Relaxed structures from a DFT study of interstitial O at the coincidence interface of RuAl(110) with Ta-terminated WC-type TaN(0001)

They can include metastable forms and reference structures, such as a clean host or a free molecule. Learned potentials proposed many of the starting structures, and made any amorphous part.

A slab (Al72N60ORu72Ta80), relaxed in r2SCAN with the first 64 atoms held:
285
Lattice="5.9655 8.4365 0 -11.931 8.4365 0 0 0 34.61" pbc="T T F"
N -7.121 5.087 13.635
N -4.138 9.305 13.635
N 0.288 2.91 13.717
N -2.124 4.574 13.695
N 0.577 5.854 13.723
N -4.454 6.329 13.667
N -9.497 6.762 13.686
N 3.271 7.128 13.717
N -1.829 7.568 13.686
N -6.803 8.029 13.68
N 0.858 8.792 13.695
N -9.223 9.69 13.701
N 3.56 10.072 13.723
N -1.472 10.547 13.667
N -6.514 10.981 13.686
N 1.154 11.786 13.686
N -3.82 12.247 13.68
N -8.938 12.615 13.714
N -6.24 13.908 13.701
N -5.955 16.833 13.714
Ta -5.48 4.962 15.148
Ta -7.744 6.663 15.117
Ta -5.074 7.925 15.134
Ta -2.498 9.18 15.148
Ta -4.761 10.881 15.117
Ta -2.091 12.143 15.134
Ta -0.699 1.495 15.214
Ta -3.192 3.158 15.166
Ta -0.463 4.375 15.161
Ta 2.284 5.713 15.214
Ta -2.798 6.119 15.161
Ta -0.21 7.376 15.166
Ta -10.173 8.265 15.16
Ta 2.52 8.593 15.161
Ta -7.499 9.578 15.185
Ta 0.185 10.337 15.161
Ta -9.926 11.238 15.174
Ta -7.19 12.484 15.16
Ta -4.517 13.796 15.185
Ta -6.944 15.456 15.174
Ru -2.602 7.623 17.318
Ru 0.381 11.841 17.318
Ru 0.407 3.446 17.375
Ru -8.766 7.546 17.354
Ru -5.931 7.513 17.41
Ru 3.39 7.664 17.375
Ru -2.948 11.731 17.41
Ru -5.783 11.764 17.354
Ru -8.652 11.877 17.371
Ru -5.669 16.095 17.371
Ru -2.416 3.528 17.461
Ru 0.566 7.746 17.461
Al -7.264 5.331 17.554
Al -4.137 5.532 17.618
Al -1.043 5.674 17.604
Al -4.282 9.549 17.554
Al -10.13 9.738 17.606
Al -1.155 9.75 17.618
Al 1.939 9.892 17.604
Al -7.148 13.956 17.606
Al -1.139 1.342 17.839
Al 1.844 5.56 17.839
Al -7.227 9.692 17.823
Al -4.244 13.91 17.823
Ta -0.691 1.522 6.522
Ta -3.074 3.207 6.514
Ta -0.391 4.473 6.52
Ta -5.459 4.899 6.502
Ta 2.292 5.741 6.522
Ta -2.775 6.161 6.508
Ta -7.848 6.593 6.503
Ta -0.091 7.425 6.514
Ta -5.162 7.855 6.5
Ta -10.237 8.279 6.515
Ta 2.591 8.691 6.52
Ta -2.476 9.117 6.502
Ta -7.552 9.546 6.509
Ta 0.208 10.379 6.508
Ta -4.865 10.811 6.503
Ta -9.939 11.228 6.521
Ta -2.179 12.074 6.5
Ta -7.254 12.497 6.515
Ta -4.569 13.764 6.509
Ta -6.956 15.446 6.521
N 0.303 2.928 7.991
N -2.081 4.614 7.983
N 0.602 5.879 7.989
N -4.464 6.308 7.97
N 3.286 7.146 7.991
N -1.781 7.57 7.976
N -6.851 8.002 7.971
N 0.902 8.832 7.983
N -4.166 9.265 7.968
N -9.24 9.685 7.984
N 3.585 10.097 7.989
N -1.481 10.527 7.97
N -6.555 10.953 7.977
N 1.202 11.788 7.976
N -3.868 12.22 7.971
N -8.943 12.634 7.989
N -1.183 13.483 7.968
N -6.258 13.903 7.984
N -3.572 15.171 7.977
N -5.961 16.852 7.989
Ta -0.691 1.524 9.401
Ta -3.075 3.209 9.39
Ta -0.392 4.474 9.397
Ta -5.456 4.905 9.374
Ta 2.292 5.742 9.401
Ta -2.774 6.166 9.381
Ta -7.841 6.6 9.374
Ta -0.092 7.428 9.39
Ta -5.157 7.863 9.372
Ta -10.232 8.282 9.391
Ta 2.591 8.692 9.397
Ta -2.473 9.124 9.374
Ta -7.545 9.551 9.384
Ta 0.209 10.384 9.381
Ta -4.859 10.818 9.374
Ta -9.936 11.23 9.397
Ta -2.174 12.081 9.372
Ta -7.249 12.5 9.391
Ta -4.562 13.769 9.384
Ta -6.953 15.448 9.397
N 0.299 2.922 10.847
N -2.086 4.61 10.835
N -7.142 5.055 10.812
N 0.6 5.873 10.844
N -4.462 6.313 10.817
N 3.282 7.14 10.847
N -1.784 7.57 10.825
N -6.844 8.014 10.819
N 0.896 8.828 10.835
N -4.16 9.273 10.812
N -9.232 9.688 10.838
N 3.583 10.091 10.844
N -1.479 10.532 10.817
N -6.551 10.957 10.828
N 1.199 11.788 10.825
N -3.861 12.232 10.819
N -8.943 12.635 10.845
N -6.249 13.906 10.838
N -3.568 15.175 10.828
N -5.96 16.853 10.845
Ta -7.831 6.614 12.25
Ta -4.848 10.832 12.25
Ta -0.7 1.511 12.303
Ta -3.09 3.194 12.278
Ta -0.406 4.463 12.286
Ta -5.453 4.913 12.256
Ta 2.282 5.729 12.303
Ta -2.781 6.158 12.267
Ta -0.107 7.413 12.278
Ta -5.145 7.876 12.25
Ta -10.227 8.287 12.277
Ta 2.577 8.681 12.286
Ta -2.47 9.131 12.256
Ta -7.533 9.563 12.28
Ta 0.201 10.377 12.267
Ta -9.938 11.224 12.286
Ta -2.162 12.094 12.25
Ta -7.244 12.506 12.277
Ta -4.55 13.781 12.28
Ta -6.955 15.442 12.286
Al -4.136 3.454 19.61
Ru -5.68 5.51 19.607
Ru -2.641 5.549 19.637
Al -4.176 7.598 19.598
Al -1.155 7.673 19.608
Ru -2.699 9.729 19.607
Ru 0.341 9.768 19.636
Al -1.194 11.817 19.601
Ru 0.362 1.304 19.729
Al -1.112 3.435 19.716
Al 1.817 3.445 19.682
Ru 3.345 5.521 19.728
Ru 0.319 5.56 19.703
Al -10.144 7.59 19.671
Al -7.214 7.602 19.697
Al 1.87 7.653 19.713
Al 4.8 7.663 19.68
Ru -8.698 9.733 19.714
Ru -5.661 9.69 19.665
Ru 3.301 9.78 19.703
Al -7.161 11.808 19.673
Al -4.232 11.82 19.7
Ru -5.715 13.95 19.715
Ru -2.679 13.906 19.665
Al -4.165 5.528 21.744
Ru -2.668 7.638 21.738
Al -1.182 9.747 21.744
Ru 0.315 11.856 21.738
Al -1.163 1.32 21.812
Ru -2.669 3.43 21.772
Ru 0.328 3.432 21.807
Al -7.142 5.51 21.776
Al -1.184 5.537 21.8
Al 1.818 5.539 21.813
Ru -8.65 7.615 21.788
Ru -5.655 7.619 21.761
Ru 0.311 7.646 21.77
Ru 3.309 7.651 21.8
Al -7.153 9.725 21.792
Al -4.162 9.728 21.777
Al 1.796 9.755 21.798
Ru -8.635 11.846 21.801
Ru -5.669 11.834 21.794
Ru -2.675 11.836 21.764
Al -4.172 13.943 21.792
Ru -5.653 16.064 21.796
Al -10.13 9.741 21.852
Al -7.149 13.959 21.852
Ru 0.31 1.311 23.929
Al -4.17 3.419 23.87
Al -1.171 3.429 23.902
Al 1.812 3.418 23.919
Ru -5.647 5.527 23.885
Ru -2.679 5.528 23.893
Ru 0.316 5.537 23.91
Ru 3.29 5.528 23.931
Al -10.128 7.632 23.901
Al -7.147 7.624 23.879
Al -4.155 7.637 23.862
Al -1.188 7.637 23.868
Al 1.803 7.648 23.887
Al 4.79 7.638 23.905
Ru -8.628 9.742 23.922
Ru -5.658 9.735 23.9
Ru -2.667 9.747 23.887
Ru 0.301 9.747 23.892
Ru 3.298 9.76 23.903
Al -4.172 11.843 23.894
Al -7.15 11.853 23.915
Al -1.172 11.855 23.864
Ru -2.674 13.948 23.892
Ru -5.649 13.959 23.922
Al -1.188 1.317 26.013
Ru -2.674 3.425 25.987
Ru 0.321 3.422 26.017
Al -7.145 5.524 25.987
Al -4.166 5.527 26.003
Al -1.181 5.529 25.998
Al 1.799 5.539 26.018
Ru -8.633 7.629 25.988
Ru -5.649 7.632 25.976
Ru -2.673 7.638 25.974
Ru 0.306 7.646 25.982
Ru 3.291 7.646 25.991
Al -10.122 9.741 26.021
Al -7.143 9.737 26.01
Al -4.161 9.747 25.991
Al -1.182 9.749 26.003
Al 1.804 9.753 25.994
Ru -8.634 11.857 26.031
Ru -5.662 11.852 26.014
Ru -2.67 11.852 25.981
Ru 0.31 11.856 25.977
Al -7.144 13.972 26.022
Al -4.156 13.959 26.006
Ru -5.652 16.075 26.006
Ru 0.277 1.295 28.099
Al -4.173 3.446 28.072
Al -1.193 3.424 28.091
Ru -5.683 5.537 28.087
Ru -2.666 5.537 28.093
Ru 0.288 5.538 28.097
Ru 3.289 5.495 28.085
Al -4.16 7.62 28.069
Al 1.819 7.614 28.056
Al 4.75 7.609 28.068
Al -10.088 7.67 28.068
Al -7.161 7.666 28.051
Al -1.186 7.657 28.072
Ru -5.629 9.741 28.089
Ru -2.681 9.741 28.091
Ru 0.336 9.742 28.089
Ru -8.628 9.783 28.084
Ru 3.279 9.759 28.104
Al -1.173 11.83 28.069
Al -4.148 11.855 28.087
Ru -5.615 13.982 28.099
Ru -2.654 13.956 28.097
Al 1.708 3.412 28.204
Al -7.047 11.868 28.205
O -8.635 11.853 29.118

A slab (Al72N60ORu72Ta80), relaxed in r2SCAN with the first 64 atoms held:
285
Lattice="5.9655 8.4365 0 -11.931 8.4365 0 0 0 34.61" pbc="T T F"
N -7.121 5.087 13.635
N -4.138 9.305 13.635
N 0.288 2.91 13.717
N -2.124 4.574 13.695
N 0.577 5.854 13.723
N -4.454 6.329 13.667
N -9.497 6.762 13.686
N 3.271 7.128 13.717
N -1.829 7.568 13.686
N -6.803 8.029 13.68
N 0.858 8.792 13.695
N -9.223 9.69 13.701
N 3.56 10.072 13.723
N -1.472 10.547 13.667
N -6.514 10.981 13.686
N 1.154 11.786 13.686
N -3.82 12.247 13.68
N -8.938 12.615 13.714
N -6.24 13.908 13.701
N -5.955 16.833 13.714
Ta -5.48 4.962 15.148
Ta -7.744 6.663 15.117
Ta -5.074 7.925 15.134
Ta -2.498 9.18 15.148
Ta -4.761 10.881 15.117
Ta -2.091 12.143 15.134
Ta -0.699 1.495 15.214
Ta -3.192 3.158 15.166
Ta -0.463 4.375 15.161
Ta 2.284 5.713 15.214
Ta -2.798 6.119 15.161
Ta -0.21 7.376 15.166
Ta -10.173 8.265 15.16
Ta 2.52 8.593 15.161
Ta -7.499 9.578 15.185
Ta 0.185 10.337 15.161
Ta -9.926 11.238 15.174
Ta -7.19 12.484 15.16
Ta -4.517 13.796 15.185
Ta -6.944 15.456 15.174
Ru -2.602 7.623 17.318
Ru 0.381 11.841 17.318
Ru 0.407 3.446 17.375
Ru -8.766 7.546 17.354
Ru -5.931 7.513 17.41
Ru 3.39 7.664 17.375
Ru -2.948 11.731 17.41
Ru -5.783 11.764 17.354
Ru -8.652 11.877 17.371
Ru -5.669 16.095 17.371
Ru -2.416 3.528 17.461
Ru 0.566 7.746 17.461
Al -7.264 5.331 17.554
Al -4.137 5.532 17.618
Al -1.043 5.674 17.604
Al -4.282 9.549 17.554
Al -10.13 9.738 17.606
Al -1.155 9.75 17.618
Al 1.939 9.892 17.604
Al -7.148 13.956 17.606
Al -1.139 1.342 17.839
Al 1.844 5.56 17.839
Al -7.227 9.692 17.823
Al -4.244 13.91 17.823
O -4.473 6.296 5.331
Ta -0.684 1.523 6.524
Ta -3.06 3.174 6.526
Ta -0.388 4.471 6.522
Ta -5.454 4.906 6.48
Ta 2.293 5.743 6.524
Ta -2.777 6.159 6.49
Ta -7.885 6.595 6.514
Ta -0.091 7.421 6.514
Ta -5.163 7.852 6.482
Ta -10.239 8.285 6.517
Ta 2.592 8.686 6.519
Ta -2.46 9.142 6.513
Ta -7.555 9.548 6.511
Ta 0.211 10.377 6.509
Ta -4.87 10.81 6.502
Ta -9.935 11.233 6.517
Ta -2.183 12.076 6.501
Ta -7.253 12.499 6.517
Ta -4.575 13.763 6.509
Ta -6.956 15.447 6.521
N 0.305 2.929 7.992
N -2.074 4.618 7.981
N 0.606 5.878 7.989
N -4.465 6.307 7.968
N 3.287 7.147 7.993
N -1.777 7.562 7.973
N -6.849 8.009 7.969
N 0.902 8.83 7.982
N -4.174 9.266 7.965
N -9.241 9.687 7.985
N 3.584 10.101 7.989
N -1.486 10.52 7.969
N -6.556 10.956 7.977
N 1.194 11.784 7.972
N -3.87 12.22 7.97
N -8.942 12.636 7.991
N -1.184 13.474 7.964
N -6.257 13.905 7.986
N -3.568 15.171 7.977
N -5.959 16.854 7.992
Ta -0.69 1.526 9.402
Ta -3.077 3.213 9.39
Ta -0.391 4.475 9.398
Ta -5.459 4.901 9.372
Ta 2.294 5.743 9.402
Ta -2.771 6.165 9.381
Ta -7.838 6.599 9.374
Ta -0.091 7.426 9.391
Ta -5.159 7.866 9.371
Ta -10.23 8.283 9.392
Ta 2.59 8.693 9.398
Ta -2.477 9.119 9.373
Ta -7.544 9.553 9.385
Ta 0.207 10.382 9.382
Ta -4.861 10.818 9.374
Ta -9.935 11.231 9.397
Ta -2.175 12.079 9.372
Ta -7.249 12.502 9.392
Ta -4.561 13.77 9.385
Ta -6.952 15.45 9.398
N 0.3 2.922 10.847
N -2.086 4.611 10.835
N -7.142 5.053 10.811
N 0.601 5.873 10.845
N -4.462 6.313 10.814
N 3.283 7.141 10.848
N -1.784 7.568 10.826
N -6.843 8.014 10.82
N 0.896 8.828 10.834
N -4.161 9.272 10.812
N -9.232 9.688 10.838
N 3.582 10.092 10.843
N -1.481 10.53 10.816
N -6.551 10.957 10.829
N 1.197 11.788 10.825
N -3.862 12.232 10.818
N -8.943 12.636 10.846
N -6.249 13.907 10.838
N -3.567 15.175 10.827
N -5.96 16.854 10.845
Ta -7.831 6.614 12.25
Ta -5.145 7.876 12.25
Ta -4.848 10.832 12.25
Ta -0.7 1.511 12.304
Ta -3.09 3.195 12.278
Ta -0.406 4.463 12.286
Ta -5.453 4.913 12.255
Ta 2.282 5.73 12.304
Ta -2.782 6.158 12.266
Ta -0.107 7.413 12.278
Ta -10.227 8.287 12.278
Ta 2.577 8.681 12.286
Ta -2.47 9.131 12.256
Ta -7.533 9.563 12.28
Ta 0.201 10.376 12.267
Ta -9.938 11.224 12.286
Ta -2.163 12.094 12.25
Ta -7.244 12.506 12.278
Ta -4.55 13.781 12.28
Ta -6.955 15.443 12.286
Al -4.138 3.452 19.609
Ru -5.681 5.508 19.606
Ru -2.642 5.547 19.636
Al -4.176 7.596 19.6
Al -1.155 7.671 19.609
Ru -2.698 9.726 19.606
Ru 0.341 9.765 19.635
Al -1.194 11.815 19.6
Ru 0.362 1.302 19.729
Al -1.113 3.433 19.714
Al 1.817 3.443 19.679
Ru 3.344 5.52 19.73
Ru 0.319 5.559 19.703
Al -10.144 7.587 19.671
Al -7.214 7.599 19.697
Al 1.87 7.651 19.714
Al 4.8 7.661 19.679
Ru -8.698 9.729 19.715
Ru -5.662 9.686 19.665
Ru 3.301 9.777 19.703
Al -7.161 11.806 19.671
Al -4.231 11.817 19.697
Ru -5.715 13.948 19.715
Ru -2.679 13.905 19.665
Al -4.165 5.524 21.742
Ru -2.668 7.634 21.739
Al -1.182 9.743 21.742
Ru 0.315 11.853 21.739
Al -1.165 1.316 21.815
Ru -2.672 3.423 21.77
Ru 0.326 3.427 21.802
Al -7.143 5.507 21.776
Al -1.186 5.532 21.799
Al 1.818 5.534 21.815
Ru -8.65 7.612 21.789
Ru -5.655 7.617 21.762
Ru 0.31 7.641 21.77
Ru 3.309 7.646 21.802
Al -7.153 9.721 21.794
Al -4.161 9.725 21.776
Al 1.797 9.75 21.799
Ru -8.635 11.842 21.795
Ru -5.668 11.83 21.789
Ru -2.672 11.835 21.762
Al -4.17 13.939 21.794
Ru -5.653 16.06 21.795
Al -10.131 9.737 21.854
Al -7.148 13.955 21.854
Ru 0.308 1.308 23.932
Al -4.169 3.413 23.87
Al -1.181 3.422 23.89
Al 1.809 3.414 23.908
Ru -5.648 5.522 23.886
Ru -2.681 5.524 23.892
Ru 0.314 5.53 23.909
Ru 3.291 5.527 23.932
Al -10.131 7.629 23.904
Al -7.145 7.622 23.883
Al -4.157 7.633 23.864
Al -1.186 7.631 23.87
Al 1.802 7.64 23.89
Al 4.792 7.632 23.908
Ru -8.629 9.734 23.923
Ru -5.655 9.732 23.899
Ru -2.665 9.741 23.886
Ru 0.302 9.742 23.892
Ru 3.296 9.748 23.909
Al -7.148 11.847 23.904
Al -4.162 11.84 23.883
Al -1.174 11.851 23.864
Ru -5.647 13.953 23.923
Ru -2.673 13.95 23.899
Al -1.186 1.306 26.022
Ru -2.676 3.419 25.984
Ru 0.309 3.416 25.997
Al -7.143 5.521 25.995
Al -4.165 5.523 25.997
Al -1.182 5.525 26.002
Al 1.797 5.524 26.022
Ru -8.633 7.628 25.994
Ru -5.651 7.628 25.978
Ru -2.673 7.632 25.975
Ru 0.307 7.637 25.984
Ru 3.291 7.635 25.997
Al -10.124 9.741 26.025
Al -7.14 9.739 26.015
Al -4.16 9.739 25.995
Al -1.183 9.741 25.998
Al 1.801 9.743 26.002
Ru -5.65 11.846 25.994
Ru -2.668 11.847 25.978
Ru -8.635 11.851 26.005
Ru 0.31 11.85 25.975
Al -7.141 13.959 26.026
Al -4.158 13.957 26.015
Ru -5.652 16.069 26.005
Ru 0.308 1.305 28.111
Al -4.167 3.415 28.069
Al -1.188 3.411 28.077
Al 1.799 3.412 28.087
Ru -5.654 5.523 28.089
Ru -2.674 5.524 28.091
Ru 0.303 5.524 28.104
Ru 3.291 5.523 28.111
Al -10.121 7.635 28.087
Al -7.137 7.636 28.074
Al -4.161 7.631 28.067
Al -1.185 7.633 28.07
Al 1.795 7.63 28.078
Al 4.782 7.631 28.088
Ru -8.629 9.742 28.11
Ru -5.644 9.742 28.097
Ru -2.672 9.742 28.089
Ru 0.308 9.743 28.091
Ru 3.286 9.742 28.104
Al -1.178 11.849 28.067
Al -7.139 11.853 28.087
Al -4.155 11.854 28.073
Ru -5.646 13.96 28.11
Ru -2.661 13.96 28.097
